Relaxed crystal structures

Ni2Al (Cmmm), relaxed in r2SCAN:
{"group": "Cmmm", "cell": {"a": 10.985, "b": 3.613, "c": 3.391}, "sites": [["Ni", "2a", 0, 0, 0], ["Ni", "2c", 0.5, 0, 0.5], ["Ni", "4h", 0.1669, 0, 0.5], ["Al", "4g", 0.3424, 0, 0]]}

Ni2Al (P2/m), relaxed in r2SCAN:
{"group": "P2/m", "cell": {"a": 4.953, "b": 3.669, "c": 8.006, "beta": 112.6}, "sites": [["Al", "1a", 0, 0, 0], ["Al", "2n", 0.1986, 0.5, 0.8202], ["Al", "1h", 0.5, 0.5, 0.5], ["Ni", "2m", 0.3552, 0, 0.6657], ["Ni", "1d", 0.5, 0, 0], ["Ni", "2m", 0.1446, 0, 0.3302], ["Ni", "2n", 0.2978, 0.5, 0.1561], ["Ni", "1f", 0, 0.5, 0.5]]}

Ni2Al (Pnma), relaxed in r2SCAN:
{"group": "Pnma", "cell": {"a": 4.935, "b": 3.728, "c": 7.319}, "sites": [["Ni", "4c", 0.0731, 0.25, 0.7361], ["Ni", "4c", 0.153, 0.25, 0.073], ["Al", "4c", 0.1664, 0.25, 0.4024]]}
